Relaxed structures from a DFT study of the coincidence interface of Al(111) with Ti(0001)

They can include metastable forms and reference structures, such as a clean host or a free molecule. Learned potentials proposed many of the starting structures, and made any amorphous part.

A periodic cell (Al77Ti48), relaxed in r2SCAN with the first 25 atoms held:
125
Lattice="9.8877 2.4466 0 -7.0626 7.3397 0 0 0 23.027" pbc="T T T"
Al 6.663 3.179 1.041
Al 0.838 8.118 1.041
Al -1.86 8.246 1.041
Al -0.228 0.731 1.061
Al 2.557 1.022 1.057
Al -1.802 2.965 1.057
Al 3.705 3.503 1.061
Al -0.662 5.523 1.061
Al -3.309 5.623 1.058
Al 5.115 5.745 1.058
Al 2.06 5.769 1.057
Al 3.834 8.175 1.058
Al 0.938 3.252 1.565
Ti 3.8 2.296 21.731
Ti 8.567 3.699 21.731
Ti 0.336 6.209 21.731
Ti -0.474 8.961 21.742
Ti -1.889 4.257 21.766
Ti 5.917 4.485 21.802
Ti 3.223 5.199 21.766
Ti -2.618 6.948 21.802
Ti 5.176 7.33 21.773
Ti -5.581 7.641 21.766
Ti 2.341 8.111 21.802
Ti 0.938 3.252 22.017
Al 6.572 4.865 3.348
Al -3.275 7.325 3.348
Al 2.343 7.353 3.348
Al 8.023 2.422 3.351
Al 5.178 2.463 3.351
Al -1.902 4.834 3.38
Al 3.728 4.921 3.38
Al -6.073 7.342 3.38
Al -0.498 7.318 3.351
Al 5.176 7.33 3.371
Al -0.51 2.382 3.517
Al 2.416 2.433 3.517
Al 0.909 4.942 3.517
Al -0.474 8.961 5.638
Al 0.963 1.62 5.733
Al 3.788 1.617 5.698
Al -3.306 4.049 5.679
Al -0.488 4.047 5.733
Al 7.985 4.049 5.698
Al 2.339 4.09 5.733
Al 5.155 4.079 5.659
Al -4.691 6.518 5.679
Al -1.886 6.491 5.659
Al 0.93 6.538 5.698
Al 3.75 6.53 5.679
Al 2.371 8.973 5.659
Al -0.481 0.82 7.997
Al 2.346 0.79 8.017
Al 3.755 3.239 7.997
Al -1.898 3.265 8.017
Al 0.938 3.252 8.05
Al 6.566 3.265 7.968
Al -3.304 5.692 7.978
Al -0.458 5.698 7.997
Al 2.367 5.703 8.017
Al 5.173 5.707 7.978
Al -1.886 8.12 7.968
Al 3.772 8.144 7.978
Al 0.96 8.159 7.968
Al 5.138 2.346 10.2
Al 7.942 2.515 10.2
Al -0.377 7.342 10.2
Al 3.742 4.828 10.284
Al -1.828 4.892 10.284
Al 6.488 4.877 10.278
Al -3.244 7.246 10.278
Al 5.176 7.33 10.297
Al -6.161 7.377 10.284
Al 2.396 7.42 10.278
Al 2.333 2.359 10.357
Al -0.533 2.491 10.357
Al 1.015 4.907 10.357
Al 0.563 1.551 12.648
Al 2.599 3.778 12.648
Al -0.347 4.428 12.648
Al -3.116 5.332 12.61
Al 4.766 5.723 12.61
Al 3.989 8.488 12.61
Al 3.342 0.963 12.659
Al 5.5 2.932 12.707
Al 7.642 4.762 12.659
Al 1.72 6.478 12.659
Al -1.065 7.363 12.707
Al 1.205 9.248 12.707
Ti 4.936 1.263 14.933
Ti 2.129 2.072 14.917
Ti -0.679 2.812 14.917
Ti 7.104 3.232 14.933
Ti -3.508 3.652 14.87
Ti 4.229 4.095 14.901
Ti 1.366 4.874 14.917
Ti -1.437 5.681 14.901
Ti -4.247 6.542 14.87
Ti 3.507 6.903 14.87
Ti -7.04 7.321 14.901
Ti 0.663 7.709 14.933
Ti 5.867 4.486 17.136
Ti -2.594 6.904 17.136
Ti 5.176 7.33 17.127
Ti 2.367 8.153 17.136
Ti 1.669 0.413 17.159
Ti -1.158 1.22 17.189
Ti 3.747 2.454 17.189
Ti 0.938 3.252 17.227
Ti -1.885 4.039 17.159
Ti 3.032 5.304 17.159
Ti 0.226 6.084 17.189
Ti -0.474 8.961 17.179
Ti 7.012 3.271 19.468
Ti 4.273 4.055 19.506
Ti -1.424 5.739 19.506
Ti 6.355 6.084 19.539
Ti -4.222 6.528 19.539
Ti 3.507 6.931 19.539
Ti 0.742 7.769 19.468
Ti -2.115 8.503 19.468
Ti 2.791 9.749 19.506
Ti 2.059 2.032 19.599
Ti -0.679 2.892 19.599
Ti 1.435 4.833 19.599

A periodic cell (Al77Ti48), relaxed in r2SCAN with the first 25 atoms held:
125
Lattice="9.8877 2.4466 0 -7.0626 7.3397 0 0 0 23.027" pbc="T T T"
Al 6.661 3.179 1.041
Al 0.837 8.117 1.041
Al -1.862 8.246 1.041
Al -0.229 0.73 1.061
Al 2.556 1.022 1.057
Al -1.804 2.965 1.057
Al 3.704 3.502 1.061
Al -0.663 5.523 1.061
Al -3.31 5.622 1.058
Al 5.113 5.745 1.058
Al 2.059 5.769 1.057
Al 3.833 8.175 1.058
Al 0.937 3.252 1.565
Ti 3.799 2.295 21.731
Ti 8.565 3.698 21.731
Ti 0.335 6.209 21.731
Ti -0.475 8.96 21.742
Ti -1.891 4.257 21.766
Ti 5.916 4.484 21.802
Ti 3.221 5.198 21.766
Ti -2.619 6.948 21.802
Ti 5.175 7.329 21.773
Ti -5.582 7.64 21.766
Ti 2.34 8.11 21.802
Ti 0.937 3.252 22.017
Al 8.019 2.418 3.368
Al 5.181 2.462 3.368
Al -1.907 4.84 3.389
Al 3.735 4.921 3.389
Al 6.572 4.867 3.361
Al -6.079 7.334 3.389
Al -3.279 7.324 3.361
Al -0.501 7.322 3.368
Al 5.175 7.329 3.382
Al 2.343 7.351 3.361
Al -0.513 2.382 3.525
Al 2.415 2.431 3.525
Al 0.909 4.942 3.525
Al 0.957 1.609 5.744
Al 3.795 1.612 5.723
Al 7.976 4.044 5.723
Al -3.308 4.055 5.704
Al -0.496 4.056 5.744
Al 2.35 4.09 5.744
Al 5.166 4.082 5.697
Al -4.699 6.514 5.704
Al -1.896 6.5 5.697
Al 0.928 6.546 5.723
Al 3.755 6.526 5.704
Al -0.475 8.96 5.694
Al 2.366 8.96 5.697
Al -0.501 0.817 8.004
Al 2.349 0.778 8.034
Al 3.765 3.224 8.004
Al -1.911 3.266 8.034
Al 0.937 3.252 8.011
Al -3.324 5.684 8.04
Al -0.452 5.715 8.004
Al 2.373 5.711 8.034
Al 5.174 5.725 8.04
Al 3.786 8.132 8.04
Al 6.565 3.267 8.052
Al -1.89 8.118 8.052
Al 0.961 8.156 8.052
Al 2.326 2.393 10.311
Al 5.141 2.358 10.316
Al -0.501 2.479 10.311
Al 7.949 2.505 10.316
Al 3.777 4.786 10.263
Al -1.812 4.944 10.263
Al 0.986 4.884 10.311
Al -0.391 7.339 10.316
Al -6.216 7.365 10.263
Al 6.507 5.041 10.373
Al -3.397 7.18 10.373
Al 2.527 7.32 10.373
Al -3.163 4.64 12.497
Al 4.189 6.109 12.497
Al -5.277 6.347 12.497
Al 3.553 1.433 12.594
Al 0.745 1.609 12.624
Al 2.456 3.906 12.624
Al -0.389 4.24 12.624
Al 7.941 4.342 12.594
Al 1.204 6.427 12.594
Al -0.475 8.96 12.574
Al 5.339 3.805 12.657
Al -1.743 6.787 12.657
Al 2.041 8.949 12.657
Ti 6.33 5.861 14.804
Ti -4.019 6.618 14.804
Ti 3.325 7.063 14.804
Ti 0.199 0.052 14.932
Ti 4.999 1.315 14.881
Ti 2.17 2.107 14.907
Ti -0.671 2.757 14.907
Ti 7.117 3.149 14.881
Ti 4.077 4.213 14.932
Ti 1.312 4.892 14.907
Ti -1.465 5.491 14.932
Ti 0.583 7.738 14.881
Ti 5.175 7.329 16.974
Ti 5.862 4.44 17.127
Ti -2.554 6.923 17.127
Ti 2.328 8.179 17.127
Ti -1.163 1.217 17.17
Ti 3.749 2.451 17.17
Ti 0.937 3.252 17.199
Ti -1.924 4.004 17.161
Ti 3.019 5.353 17.161
Ti 0.225 6.088 17.17
Ti -5.347 7.738 17.161
Ti -0.475 8.96 17.228
Ti 7.024 3.285 19.465
Ti 4.275 4.039 19.509
Ti -1.413 5.749 19.509
Ti 6.327 6.088 19.52
Ti -4.214 6.502 19.52
Ti 3.523 6.952 19.52
Ti 0.748 7.75 19.465
Ti -2.135 8.506 19.465
Ti 2.775 9.754 19.509
Ti 2.059 2.032 19.59
Ti -0.68 2.89 19.59
Ti 1.433 4.833 19.59

A slab (Al76Ti48), relaxed in r2SCAN with the first 25 atoms held:
124
Lattice="9.8877 2.4466 0 -7.0626 7.3397 0 0 0 33.7954" pbc="T T F"
Ti 3.8 2.295 13.353
Ti 8.566 3.698 13.353
Ti -1.89 4.257 13.389
Ti 5.916 4.484 13.425
Ti 3.222 5.199 13.389
Ti 0.335 6.209 13.353
Ti -2.619 6.948 13.425
Ti 5.175 7.33 13.396
Ti -5.581 7.64 13.389
Ti 2.34 8.111 13.425
Ti -0.475 8.961 13.365
Ti 0.938 3.252 13.639
Al -0.229 0.731 15.71
Al 2.557 1.022 15.707
Al -1.803 2.965 15.707
Al 6.662 3.179 15.691
Al 3.704 3.503 15.71
Al -0.663 5.523 15.71
Al -3.309 5.622 15.708
Al 5.114 5.745 15.708
Al 2.059 5.769 15.707
Al 0.837 8.118 15.691
Al -1.861 8.246 15.691
Al 3.833 8.175 15.708
Al 0.938 3.252 16.215
Ti -0.005 0.005 6.569
Ti 4.937 1.233 6.574
Ti 2.1 2.05 6.614
Ti -0.685 2.847 6.614
Ti 7.077 3.245 6.574
Ti -3.539 3.688 6.599
Ti 4.221 4.059 6.569
Ti 1.398 4.86 6.614
Ti -1.403 5.693 6.569
Ti -4.264 6.497 6.599
Ti 3.554 6.911 6.599
Ti 0.686 7.725 6.574
Ti -1.884 4.06 8.749
Ti 5.87 4.474 8.71
Ti 3.048 5.292 8.749
Ti -2.586 6.912 8.71
Ti -5.414 7.744 8.749
Ti 2.355 8.157 8.71
Ti -0.475 8.961 8.724
Ti 3.756 2.435 8.754
Ti 0.938 3.252 8.824
Ti 8.709 3.667 8.754
Ti 0.236 6.101 8.754
Ti 5.175 7.33 8.786
Ti 7.005 3.263 11.097
Ti 4.277 4.056 11.134
Ti -1.428 5.742 11.134
Ti 0.739 7.779 11.097
Ti -2.106 8.501 11.097
Ti 2.79 9.745 11.134
Ti 2.053 2.038 11.233
Ti -0.672 2.893 11.233
Ti 1.432 4.826 11.233
Ti 6.361 6.071 11.179
Ti -4.215 6.54 11.179
Ti 3.492 6.932 11.179
Al 8.024 2.412 18.017
Al 5.185 2.47 18.017
Al -1.912 4.846 18.045
Al 3.743 4.924 18.045
Al 6.581 4.873 18.013
Al -6.08 7.327 18.045
Al -3.288 7.33 18.013
Al -0.508 7.322 18.017
Al 2.344 7.34 18.013
Al 5.175 7.33 18.036
Al -0.516 2.375 18.175
Al 2.424 2.432 18.175
Al 0.905 4.949 18.175
Al 5.175 4.08 20.341
Al -1.898 6.507 20.341
Al -0.475 8.961 20.311
Al 2.361 8.955 20.341
Al 0.967 1.595 20.375
Al 3.808 1.627 20.366
Al 7.982 4.026 20.366
Al -3.313 4.051 20.375
Al -0.512 4.055 20.375
Al 2.358 4.106 20.375
Al -4.691 6.512 20.375
Al 3.754 6.534 20.375
Al 0.91 6.551 20.366
Al 0.938 3.252 22.58
Al -0.389 0.761 22.663
Al 2.463 0.853 22.677
Al -1.903 3.131 22.677
Al 6.594 3.225 22.705
Al 3.758 3.349 22.663
Al -3.286 5.644 22.722
Al -0.556 5.646 22.663
Al 5.121 5.714 22.722
Al 2.253 5.773 22.677
Al -1.867 8.164 22.705
Al 0.911 8.153 22.705
Al 3.803 8.185 22.722
Al 5.911 4.495 25.035
Al -2.625 6.937 25.035
Al 5.175 7.33 25.007
Al 2.353 8.11 25.035
Al -0.475 8.961 25.021
Al -1.27 1.358 25.067
Al 3.682 2.287 25.067
Al -1.832 4.247 25.053
Al 3.184 5.153 25.053
Al 0.401 6.111 25.067
Al -5.602 7.696 25.053
Al 0.938 3.252 25.185
Al 7.064 3.25 27.323
Al -3.515 3.689 27.291
Al 4.286 4.04 27.33
Al -1.418 5.758 27.33
Al -4.277 6.518 27.291
Al 3.542 6.89 27.291
Al 0.698 7.734 27.323
Al -2.124 8.559 27.323
Al 2.771 9.745 27.33
Al 2.105 1.994 27.381
Al -0.736 2.87 27.381
Al 1.444 4.892 27.381

A slab (Al76Ti48, net moment 13.5 μB), relaxed in r2SCAN with the first 25 atoms held:
124
Lattice="9.8877 2.4466 0 -7.0626 7.3397 0 0 0 33.7954" pbc="T T F"
Ti 3.798 2.294 13.353
Ti 8.564 3.697 13.353
Ti -1.892 4.256 13.389
Ti 5.915 4.483 13.425
Ti 3.22 5.197 13.389
Ti 0.334 6.208 13.353
Ti -2.62 6.946 13.425
Ti 5.174 7.328 13.396
Ti -5.583 7.639 13.389
Ti 2.339 8.109 13.425
Ti -0.476 8.959 13.365
Ti 0.936 3.251 13.639
Al -0.23 0.729 15.71
Al 2.555 1.021 15.707
Al -1.805 2.964 15.707
Al 6.66 3.178 15.691
Al 3.703 3.501 15.71
Al -0.664 5.522 15.71
Al -3.311 5.621 15.708
Al 5.112 5.744 15.708
Al 2.058 5.768 15.707
Al 0.836 8.116 15.691
Al -1.863 8.245 15.691
Al 3.832 8.174 15.708
Al 0.936 3.251 16.215
Ti 4.92 1.229 6.523
Ti 9.879 2.449 6.534
Ti 7.08 3.258 6.523
Ti -3.533 3.681 6.546
Ti 4.222 4.057 6.534
Ti -1.405 5.693 6.534
Ti -4.265 6.505 6.546
Ti 3.543 6.906 6.546
Ti 0.695 7.712 6.523
Ti 2.109 2.035 6.565
Ti -0.703 2.843 6.565
Ti 1.402 4.874 6.565
Ti 3.754 2.435 8.746
Ti 8.708 3.665 8.746
Ti -1.887 4.058 8.739
Ti 5.869 4.473 8.701
Ti 3.047 5.292 8.739
Ti 0.234 6.1 8.746
Ti -2.589 6.912 8.701
Ti -5.415 7.742 8.739
Ti 2.353 8.154 8.701
Ti -0.476 8.959 8.694
Ti 0.936 3.251 8.789
Ti 5.174 7.328 8.758
Ti 7.006 3.258 11.097
Ti 4.275 4.053 11.138
Ti -1.429 5.741 11.138
Ti 0.733 7.777 11.097
Ti -2.105 8.503 11.097
Ti 2.786 9.744 11.138
Ti 2.052 2.035 11.233
Ti -0.675 2.892 11.233
Ti 1.431 4.825 11.233
Ti 6.36 6.075 11.181
Ti -4.222 6.536 11.181
Ti 3.495 6.928 11.181
Al 8.022 2.41 18.016
Al 5.183 2.468 18.016
Al -1.914 4.844 18.045
Al 3.741 4.922 18.045
Al 6.58 4.872 18.013
Al -6.082 7.326 18.045
Al -3.29 7.328 18.013
Al -0.51 7.32 18.016
Al 2.343 7.339 18.013
Al 5.174 7.328 18.035
Al -0.517 2.374 18.175
Al 2.422 2.431 18.175
Al 0.903 4.947 18.175
Al 5.173 4.079 20.341
Al -1.9 6.506 20.341
Al -0.476 8.959 20.31
Al 2.36 8.954 20.341
Al 0.966 1.594 20.375
Al 3.807 1.625 20.366
Al -3.314 4.049 20.375
Al 7.981 4.024 20.366
Al -0.514 4.054 20.375
Al 2.356 4.105 20.375
Al -4.693 6.51 20.375
Al 0.908 6.549 20.366
Al 3.753 6.532 20.375
Al 0.936 3.251 22.58
Al -0.39 0.76 22.663
Al 2.461 0.851 22.677
Al -1.904 3.13 22.677
Al 6.592 3.224 22.705
Al 3.757 3.348 22.663
Al -3.288 5.642 22.721
Al -0.558 5.645 22.663
Al 5.119 5.713 22.721
Al 2.251 5.771 22.677
Al -1.869 8.163 22.705
Al 0.91 8.152 22.705
Al 3.802 8.183 22.721
Al 5.909 4.494 25.035
Al -2.627 6.936 25.035
Al 5.174 7.328 25.007
Al 2.351 8.109 25.035
Al -0.476 8.959 25.021
Al -1.272 1.356 25.067
Al 3.68 2.286 25.067
Al -1.833 4.245 25.053
Al 3.182 5.152 25.053
Al 0.399 6.11 25.067
Al -5.603 7.695 25.053
Al 0.936 3.251 25.185
Al 7.062 3.249 27.322
Al -3.516 3.687 27.291
Al 4.284 4.038 27.33
Al -1.42 5.757 27.33
Al -4.279 6.516 27.291
Al 3.54 6.888 27.291
Al 0.696 7.732 27.322
Al -2.125 8.557 27.322
Al 2.769 9.744 27.33
Al 2.103 1.992 27.381
Al -0.737 2.869 27.381
Al 1.442 4.891 27.381

A slab (Al76Ti48), relaxed in r2SCAN with the first 25 atoms held:
124
Lattice="9.8877 2.4466 0 -7.0626 7.3397 0 0 0 33.8711" pbc="T T F"
Ti 3.799 2.296 15.611
Ti 8.565 3.699 15.611
Ti -1.891 4.257 15.647
Ti 3.222 5.199 15.647
Ti 0.335 6.209 15.611
Ti -5.582 7.641 15.647
Ti -0.475 8.961 15.622
Ti 5.916 4.485 15.683
Ti -2.619 6.948 15.683
Ti 5.175 7.33 15.653
Ti 2.34 8.111 15.683
Ti 0.937 3.252 15.897
Al 6.662 3.179 17.948
Al 0.837 8.118 17.948
Al -1.862 8.246 17.948
Al -0.229 0.731 17.968
Al 2.556 1.022 17.965
Al -1.803 2.965 17.965
Al 3.704 3.503 17.968
Al -0.663 5.523 17.968
Al -3.31 5.623 17.966
Al 5.114 5.745 17.966
Al 2.059 5.769 17.965
Al 3.833 8.175 17.966
Al 0.937 3.252 18.472
Al 3.273 0.812 6.483
Al 0.456 1.628 6.482
Al 5.404 2.85 6.476
Al 2.573 3.661 6.482
Al -0.246 4.478 6.482
Al 7.527 4.893 6.483
Al -3.078 5.299 6.479
Al 4.699 5.703 6.479
Al 1.872 6.509 6.483
Al -0.958 7.335 6.476
Al 3.987 8.552 6.479
Al 1.163 9.369 6.476
Ti 4.925 1.223 8.76
Ti 2.099 2.038 8.78
Ti 9.873 2.443 8.764
Ti -0.713 2.85 8.779
Ti 7.056 3.258 8.76
Ti 4.222 4.069 8.764
Ti 1.397 4.879 8.779
Ti -1.424 5.702 8.763
Ti 6.345 6.117 8.77
Ti -4.259 6.516 8.77
Ti 3.522 6.92 8.77
Ti 0.69 7.734 8.76
Ti 1.642 0.408 11.011
Ti 3.746 2.439 11.011
Ti 8.702 3.671 11.011
Ti -1.893 4.062 11.011
Ti 5.864 4.48 10.989
Ti 3.039 5.296 11.011
Ti 0.228 6.103 11.01
Ti -2.598 6.916 10.989
Ti 5.167 7.333 11.02
Ti 2.348 8.157 10.989
Ti -0.483 8.964 10.988
Ti 0.929 3.256 11.057
Ti 7.013 3.265 13.355
Ti 4.271 4.051 13.393
Ti -1.426 5.743 13.392
Ti 6.356 6.084 13.434
Ti -4.229 6.532 13.433
Ti 3.501 6.929 13.433
Ti 0.729 7.769 13.355
Ti -2.116 8.512 13.356
Ti 2.782 9.752 13.393
Ti 2.056 2.038 13.483
Ti -0.68 2.89 13.483
Ti 1.426 4.834 13.483
Al 8.035 2.425 20.292
Al 5.179 2.471 20.29
Al -1.905 4.837 20.317
Al 3.731 4.925 20.314
Al 6.582 4.871 20.283
Al -6.073 7.34 20.311
Al -3.28 7.323 20.28
Al -0.504 7.317 20.292
Al 5.176 7.33 20.299
Al 2.346 7.352 20.278
Al -0.504 2.389 20.469
Al 2.415 2.437 20.463
Al 0.906 4.943 20.468
Al 5.17 4.086 22.639
Al -4.695 6.511 22.646
Al -1.879 6.509 22.647
Al -0.462 8.97 22.614
Al 2.367 8.963 22.633
Al 0.957 1.601 22.713
Al 3.793 1.614 22.673
Al -3.305 4.068 22.672
Al -0.491 4.068 22.74
Al 2.356 4.082 22.715
Al 7.989 4.061 22.692
Al 0.938 6.544 22.691
Al 3.765 6.527 22.654
Al 6.54 3.299 24.945
Al -1.812 8.139 24.934
Al 2.391 0.743 24.983
Al -0.489 0.835 24.979
Al 0.929 3.222 25.019
Al 3.741 3.181 24.967
Al -1.925 3.293 25.028
Al -3.264 5.697 24.966
Al -0.41 5.732 25.02
Al 2.358 5.7 24.977
Al 5.117 5.692 24.992
Al 0.985 8.222 24.968
Al 3.777 8.154 24.983
Al 1.175 4.724 27.349
Al -4.529 6.35 27.328
Al 3.531 6.553 27.339
Al 2.497 9.203 27.333
Al 2.047 2.014 27.364
Al -0.733 2.381 27.356
Al -1.775 5.275 27.367
Al 6.374 5.596 27.415
Al 0.211 7.32 27.405
Al 4.214 3.831 27.528
Al -2.44 8.284 27.545
Al 6.917 2.794 27.561

A slab (Al78Ti48), relaxed in r2SCAN with the first 25 atoms held:
126
Lattice="9.8877 2.4466 0 -7.0626 7.3397 0 0 0 33.7795" pbc="T T F"
Ti 3.799 2.295 13.353
Ti 8.565 3.698 13.353
Ti -1.891 4.257 13.389
Ti 5.916 4.484 13.425
Ti 3.221 5.198 13.389
Ti 0.334 6.209 13.353
Ti -2.62 6.948 13.425
Ti 5.174 7.33 13.396
Ti -5.582 7.64 13.389
Ti 2.34 8.11 13.425
Ti -0.476 8.961 13.365
Ti 0.937 3.252 13.639
Al -0.229 0.731 15.71
Al 2.556 1.022 15.707
Al -1.804 2.965 15.707
Al 6.661 3.179 15.691
Al 3.704 3.503 15.71
Al -0.664 5.523 15.71
Al -3.31 5.622 15.708
Al 5.113 5.745 15.708
Al 2.059 5.769 15.707
Al 0.836 8.117 15.691
Al -1.862 8.246 15.691
Al 3.833 8.175 15.708
Al 0.937 3.252 16.215
Ti -0.005 0.006 6.57
Ti 4.934 1.233 6.577
Ti 2.1 2.049 6.612
Ti -0.686 2.846 6.612
Ti 7.077 3.247 6.577
Ti -3.54 3.686 6.596
Ti 4.219 4.06 6.57
Ti 1.397 4.861 6.612
Ti -1.404 5.691 6.57
Ti -4.264 6.498 6.596
Ti 3.551 6.912 6.596
Ti 0.687 7.723 6.577
Ti -1.887 4.056 8.749
Ti 5.867 4.476 8.71
Ti 3.045 5.295 8.749
Ti -2.588 6.909 8.71
Ti -5.411 7.744 8.749
Ti 2.357 8.157 8.71
Ti -0.476 8.961 8.725
Ti 3.754 2.437 8.756
Ti 0.937 3.252 8.822
Ti 8.71 3.667 8.756
Ti 0.234 6.099 8.756
Ti 5.174 7.33 8.783
Ti 7.003 3.264 11.096
Ti 4.276 4.057 11.133
Ti -1.43 5.741 11.133
Ti 0.739 7.779 11.096
Ti -2.106 8.499 11.096
Ti 2.789 9.744 11.133
Ti 2.052 2.037 11.232
Ti -0.673 2.894 11.232
Ti 1.432 4.825 11.232
Ti 6.36 6.07 11.178
Ti -4.215 6.539 11.178
Ti 3.491 6.933 11.178
Al 8.024 2.417 18.015
Al 5.179 2.467 18.015
Al -1.905 4.839 18.041
Al 3.732 4.92 18.041
Al 6.576 4.869 18.009
Al -6.079 7.337 18.041
Al -3.284 7.327 18.009
Al -0.504 7.318 18.015
Al 2.343 7.346 18.009
Al 5.174 7.33 18.03
Al -0.511 2.381 18.178
Al 2.415 2.433 18.178
Al 0.907 4.942 18.178
Al -3.308 4.058 20.347
Al 5.172 4.076 20.33
Al -4.701 6.512 20.347
Al -1.894 6.508 20.33
Al 3.758 6.525 20.347
Al -0.476 8.961 20.309
Al 2.358 8.958 20.33
Al 0.952 1.605 20.393
Al 3.79 1.62 20.37
Al 7.984 4.043 20.37
Al -0.496 4.062 20.393
Al 2.355 4.088 20.393
Al 0.924 6.539 20.37
Al -0.482 0.803 22.689
Al 2.351 0.798 22.69
Al 3.767 3.248 22.689
Al 6.579 3.25 22.686
Al -1.896 3.254 22.69
Al 0.937 3.252 22.692
Al -3.301 5.697 22.679
Al -0.475 5.705 22.689
Al 2.355 5.704 22.69
Al 5.173 5.7 22.679
Al -1.882 8.14 22.686
Al 3.764 8.146 22.679
Al 0.939 8.153 22.686
Al -0.48 2.433 24.968
Al 2.354 2.434 24.968
Al 5.175 2.435 24.974
Al 7.998 2.437 24.974
Al -1.889 4.881 24.969
Al 0.936 4.888 24.968
Al 3.761 4.885 24.969
Al 6.583 4.88 24.97
Al -6.124 7.329 24.969
Al -3.297 7.328 24.97
Al -0.475 7.33 24.974
Al 2.349 7.334 24.97
Al 5.174 7.33 24.962
Al 0.935 1.619 27.288
Al 3.763 1.62 27.291
Al -3.299 4.069 27.281
Al -0.476 4.07 27.288
Al 2.352 4.067 27.288
Al 5.174 4.065 27.287
Al 7.998 4.067 27.291
Al -4.715 6.515 27.281
Al -1.886 6.515 27.287
Al 0.937 6.515 27.291
Al 3.762 6.512 27.281
Al -0.476 8.961 27.29
Al 2.348 8.962 27.287

A slab (Al78Ti48, net moment 13.6 μB), relaxed in r2SCAN with the first 25 atoms held:
126
Lattice="9.8877 2.4466 0 -7.0626 7.3397 0 0 0 33.7795" pbc="T T F"
Ti 3.798 2.294 13.353
Ti 8.565 3.697 13.353
Ti -1.891 4.256 13.389
Ti 5.915 4.483 13.425
Ti 3.221 5.198 13.389
Ti 0.334 6.208 13.353
Ti -2.62 6.947 13.425
Ti 5.174 7.329 13.396
Ti -5.583 7.639 13.389
Ti 2.339 8.11 13.425
Ti -0.476 8.96 13.365
Ti 0.936 3.251 13.639
Al -0.23 0.73 15.71
Al 2.555 1.021 15.707
Al -1.804 2.964 15.707
Al 6.661 3.178 15.691
Al 3.703 3.502 15.71
Al -0.664 5.522 15.71
Al -3.311 5.621 15.708
Al 5.113 5.744 15.708
Al 2.058 5.768 15.707
Al 0.836 8.117 15.691
Al -1.862 8.245 15.691
Al 3.832 8.174 15.708
Al 0.936 3.251 16.215
Ti 4.921 1.229 6.524
Ti 9.88 2.449 6.534
Ti 7.081 3.258 6.524
Ti -3.532 3.682 6.546
Ti 4.222 4.058 6.534
Ti -1.405 5.693 6.534
Ti -4.265 6.506 6.546
Ti 3.544 6.905 6.546
Ti 0.695 7.713 6.524
Ti 2.109 2.036 6.564
Ti -0.702 2.843 6.564
Ti 1.403 4.874 6.564
Ti 3.754 2.436 8.745
Ti 8.709 3.665 8.745
Ti -1.887 4.057 8.739
Ti 5.869 4.474 8.7
Ti 3.046 5.293 8.739
Ti 0.233 6.099 8.745
Ti -2.589 6.912 8.7
Ti -5.413 7.743 8.739
Ti 2.354 8.154 8.7
Ti -0.476 8.96 8.695
Ti 0.936 3.251 8.788
Ti 5.174 7.329 8.756
Ti 7.005 3.259 11.095
Ti 4.277 4.053 11.136
Ti -1.429 5.743 11.136
Ti 0.734 7.778 11.095
Ti -2.105 8.502 11.095
Ti 2.786 9.743 11.136
Ti 2.052 2.036 11.23
Ti -0.674 2.893 11.23
Ti 1.431 4.825 11.23
Ti 6.36 6.074 11.18
Ti -4.22 6.536 11.18
Ti 3.495 6.929 11.18
Al 8.023 2.417 18.015
Al 5.178 2.466 18.015
Al -1.905 4.838 18.041
Al 3.731 4.919 18.041
Al 6.576 4.869 18.01
Al -6.08 7.336 18.041
Al -3.284 7.326 18.01
Al -0.505 7.317 18.015
Al 2.343 7.345 18.01
Al 5.174 7.329 18.03
Al -0.512 2.38 18.179
Al 2.414 2.433 18.179
Al 0.906 4.94 18.179
Al -3.309 4.057 20.348
Al 5.172 4.075 20.331
Al -4.702 6.511 20.348
Al -1.895 6.507 20.331
Al 3.757 6.524 20.348
Al -0.476 8.96 20.31
Al 2.357 8.957 20.331
Al 0.951 1.605 20.394
Al 3.79 1.619 20.37
Al 7.984 4.042 20.37
Al -0.497 4.062 20.394
Al 2.355 4.087 20.394
Al 0.923 6.538 20.37
Al -0.482 0.802 22.69
Al 2.351 0.797 22.691
Al 3.767 3.247 22.69
Al 6.579 3.249 22.687
Al -1.896 3.254 22.691
Al 0.936 3.251 22.694
Al -3.302 5.696 22.68
Al -0.476 5.705 22.69
Al 2.355 5.703 22.691
Al 5.172 5.699 22.68
Al -1.883 8.139 22.687
Al 3.763 8.145 22.68
Al 0.938 8.152 22.687
Al -0.48 2.433 24.969
Al 2.354 2.434 24.969
Al 5.174 2.434 24.975
Al 7.997 2.436 24.975
Al -1.89 4.881 24.97
Al 0.936 4.887 24.969
Al 3.761 4.884 24.97
Al 6.583 4.88 24.971
Al -6.124 7.329 24.97
Al -3.297 7.327 24.971
Al -0.475 7.33 24.975
Al 2.349 7.333 24.971
Al 5.174 7.329 24.962
Al 0.934 1.618 27.289
Al 3.762 1.619 27.291
Al -3.3 4.068 27.282
Al -0.477 4.07 27.289
Al 2.352 4.066 27.289
Al 5.174 4.065 27.288
Al 7.998 4.066 27.291
Al -4.715 6.514 27.282
Al -1.887 6.514 27.288
Al 0.937 6.515 27.291
Al 3.762 6.512 27.282
Al -0.476 8.96 27.291
Al 2.347 8.961 27.288
